Relaxed crystal structures

Sr3Ti2VN6 (P4/nmm), relaxed in r2SCAN:
{"group": "P4/nmm", "origin": 2, "cell": {"a": 3.864, "c": 22.931}, "sites": [["Sr", "2c", 0.25, 0.25, 0.2805], ["Sr", "2c", 0.25, 0.25, 0.6084], ["Sr", "2c", 0.25, 0.25, 0.9457], ["Ti", "2c", 0.25, 0.25, 0.1393], ["Ti", "2c", 0.25, 0.25, 0.8024], ["V", "2c", 0.25, 0.25, 0.471], ["N", "2c", 0.25, 0.25, 0.0596], ["N", "2c", 0.25, 0.25, 0.3951], ["N", "2c", 0.25, 0.25, 0.7223], ["N", "2b", 0.75, 0.25, 0.5], ["N", "4f", 0.75, 0.25, 0.1688]]}

Sr2La3Ti2V2N10 (I4/mmm), relaxed in r2SCAN:
{"group": "I4/mmm", "cell": {"a": 3.891, "c": 35.348}, "sites": [["La", "2b", 0, 0, 0.5], ["La", "4e", 0, 0, 0.3989], ["Sr", "4e", 0, 0, 0.1789], ["Ti", "4e", 0, 0, 0.269], ["V", "4e", 0, 0, 0.0584], ["N", "8g", 0, 0.5, 0.0493], ["N", "4e", 0, 0, 0.1085], ["N", "4e", 0, 0, 0.3208], ["N", "4d", 0, 0.5, 0.25]]}

La2CoTiAsN3 (P4/nmm), relaxed in r2SCAN:
{"group": "P4/nmm", "origin": 2, "cell": {"a": 3.989, "c": 15.636}, "sites": [["La", "2c", 0.75, 0.75, 0.1912], ["La", "2c", 0.75, 0.75, 0.4124], ["Ti", "2c", 0.25, 0.25, 0.3091], ["Co", "2a", 0.75, 0.25, 0], ["As", "2c", 0.25, 0.25, 0.0746], ["N", "4f", 0.75, 0.25, 0.2839], ["N", "2c", 0.25, 0.25, 0.4303]]}

La2FeTiSiN3 (P21/m), relaxed in r2SCAN:
{"group": "P2_1/m", "cell": {"a": 3.968, "b": 3.994, "c": 15.955, "beta": 90.77}, "sites": [["La", "2e", 0.2334, 0.25, 0.1967], ["La", "2e", 0.2455, 0.25, 0.4142], ["Fe", "2e", 0.7802, 0.25, 0.0035], ["Ti", "2e", 0.2602, 0.25, 0.6876], ["Si", "2e", 0.2801, 0.25, 0.9224], ["N", "2e", 0.2539, 0.25, 0.5685], ["N", "2e", 0.7385, 0.25, 0.2884], ["N", "2e", 0.7617, 0.25, 0.7127]]}

La2FeTiSiN3 (P4/nmm), no spin, relaxed in r2SCAN:
{"group": "P4/nmm", "origin": 2, "cell": {"a": 4, "c": 15.478}, "sites": [["La", "2c", 0.25, 0.25, 0.1882], ["La", "2c", 0.25, 0.25, 0.4115], ["Fe", "2a", 0.75, 0.25, 0], ["Ti", "2c", 0.25, 0.25, 0.6925], ["Si", "2c", 0.25, 0.25, 0.9382], ["N", "2c", 0.25, 0.25, 0.5702], ["N", "4f", 0.75, 0.25, 0.2821]]}

La2BiCoTiN3 (P4/nmm), relaxed in PBEsol:
{"group": "P4/nmm", "origin": 2, "cell": {"a": 3.99, "c": 16.516}, "sites": [["La", "2c", 0.75, 0.75, 0.2125], ["La", "2c", 0.75, 0.75, 0.4179], ["Ti", "2c", 0.25, 0.25, 0.3208], ["Co", "2a", 0.75, 0.25, 0], ["Bi", "2c", 0.25, 0.25, 0.0948], ["N", "4f", 0.75, 0.25, 0.298], ["N", "2c", 0.25, 0.25, 0.4353]]}

Sr2La2FeTi3SiN7 (P21/m), relaxed in r2SCAN:
{"group": "P2_1/m", "cell": {"a": 3.918, "b": 3.933, "c": 31.458, "beta": 90.38}, "sites": [["Sr", "2e", 0.2396, 0.25, 0.2988], ["Sr", "2e", 0.252, 0.25, 0.5396], ["La", "2e", 0.2648, 0.25, 0.7861], ["La", "2e", 0.2715, 0.25, 0.8984], ["Fe", "2e", 0.7225, 0.25, 0.9984], ["Ti", "2e", 0.232, 0.25, 0.1609], ["Ti", "2e", 0.2448, 0.25, 0.3995], ["Ti", "2e", 0.2574, 0.25, 0.6427], ["Si", "2e", 0.2197, 0.25, 0.0405], ["N", "2e", 0.235, 0.25, 0.221], ["N", "2e", 0.2479, 0.25, 0.4573], ["N", "2e", 0.2604, 0.25, 0.7006], ["N", "2e", 0.7311, 0.25, 0.1481], ["N", "2e", 0.7437, 0.25, 0.3782], ["N", "2e", 0.7562, 0.25, 0.6213], ["N", "2e", 0.7687, 0.25, 0.8515]]}

SrLaFeTiSiN3 (P4/nmm), relaxed in r2SCAN:
{"group": "P4/nmm", "origin": 2, "cell": {"a": 3.837, "c": 16.335}, "sites": [["Fe", "2a", 0.75, 0.25, 0], ["Si", "2c", 0.25, 0.25, 0.0841], ["La", "2c", 0.75, 0.75, 0.1807], ["Sr", "2c", 0.25, 0.25, 0.3423], ["Ti", "2c", 0.75, 0.75, 0.458], ["N", "2c", 0.25, 0.25, 0.1917], ["N", "2c", 0.75, 0.75, 0.3455], ["N", "2b", 0.75, 0.25, 0.5]]}

SrLaFeTiSiN3 (P4/nmm), relaxed in PBEsol:
{"group": "P4/nmm", "origin": 2, "cell": {"a": 3.814, "c": 15.988}, "sites": [["Fe", "2a", 0.75, 0.25, 0], ["Si", "2c", 0.25, 0.25, 0.0777], ["La", "2c", 0.75, 0.75, 0.1767], ["Sr", "2c", 0.25, 0.25, 0.3402], ["Ti", "2c", 0.75, 0.75, 0.4577], ["N", "2c", 0.25, 0.25, 0.188], ["N", "2c", 0.75, 0.75, 0.3428], ["N", "2b", 0.75, 0.25, 0.5]]}

La4CoFeTi2Ge2N6 (P-4m2), relaxed in PBEsol:
{"group": "P-4m2", "cell": {"a": 3.968, "c": 15.435}, "sites": [["Fe", "1a", 0, 0, 0], ["Co", "1b", 0.5, 0.5, 0], ["Ge", "2g", 0, 0.5, 0.0753], ["La", "2g", 0, 0.5, 0.8096], ["La", "2g", 0, 0.5, 0.5881], ["Ti", "2g", 0, 0.5, 0.3076], ["N", "2e", 0, 0, 0.2834], ["N", "2f", 0.5, 0.5, 0.2831], ["N", "2g", 0, 0.5, 0.4304]]}

La8CoFe3Ti4Si4N12 (P-42m), relaxed in r2SCAN:
{"group": "P-42m", "cell": {"a": 5.642, "c": 15.741}, "sites": [["Co", "1a", 0, 0, 0], ["Fe", "1d", 0.5, 0.5, 0], ["Fe", "2e", 0.5, 0, 0], ["Si", "4n", 0.2449, 0.2449, 0.071], ["La", "4n", 0.2501, 0.2501, 0.8069], ["La", "4n", 0.2501, 0.2501, 0.587], ["Ti", "4n", 0.2499, 0.2499, 0.3102], ["N", "2g", 0, 0, 0.2851], ["N", "2h", 0.5, 0.5, 0.2851], ["N", "4m", 0, 0.5, 0.2855], ["N", "4n", 0.25, 0.25, 0.4307]]}

SrLaFeTiBN3 (P4/nmm), relaxed in PBEsol:
{"group": "P4/nmm", "origin": 2, "cell": {"a": 3.74, "c": 15.382}, "sites": [["Fe", "2a", 0.75, 0.25, 0], ["B", "2c", 0.25, 0.25, 0.0745], ["La", "2c", 0.75, 0.75, 0.16], ["Sr", "2c", 0.25, 0.25, 0.3293], ["Ti", "2c", 0.75, 0.75, 0.4545], ["N", "2c", 0.25, 0.25, 0.169], ["N", "2c", 0.75, 0.75, 0.3345], ["N", "2b", 0.75, 0.25, 0.5]]}

La4CoFeTi2Ge2N6 (P-4m2), relaxed in r2SCAN:
{"group": "P-4m2", "cell": {"a": 3.999, "c": 15.922}, "sites": [["Fe", "1a", 0, 0, 0], ["Co", "1b", 0.5, 0.5, 0], ["Ge", "2g", 0, 0.5, 0.0792], ["La", "2g", 0, 0.5, 0.8028], ["La", "2g", 0, 0.5, 0.5859], ["Ti", "2g", 0, 0.5, 0.3126], ["N", "2e", 0, 0, 0.2881], ["N", "2f", 0.5, 0.5, 0.2882], ["N", "2g", 0, 0.5, 0.4317]]}
